Relaxed crystal structures

Ba2MgGe2O7 (P-421m), relaxed in r2SCAN+U:
{"group": "P-42_1m", "cell": {"a": 8.388, "c": 5.561}, "sites": [["Ba", "4e", 0.1651, 0.6651, 0.4911], ["Mg", "2a", 0, 0, 0], ["Ge", "4e", 0.3589, 0.8589, 0.0421], ["O", "2c", 0, 0.5, 0.8393], ["O", "4e", 0.3612, 0.8612, 0.7315], ["O", "8f", 0.0792, 0.1829, 0.8142]]}
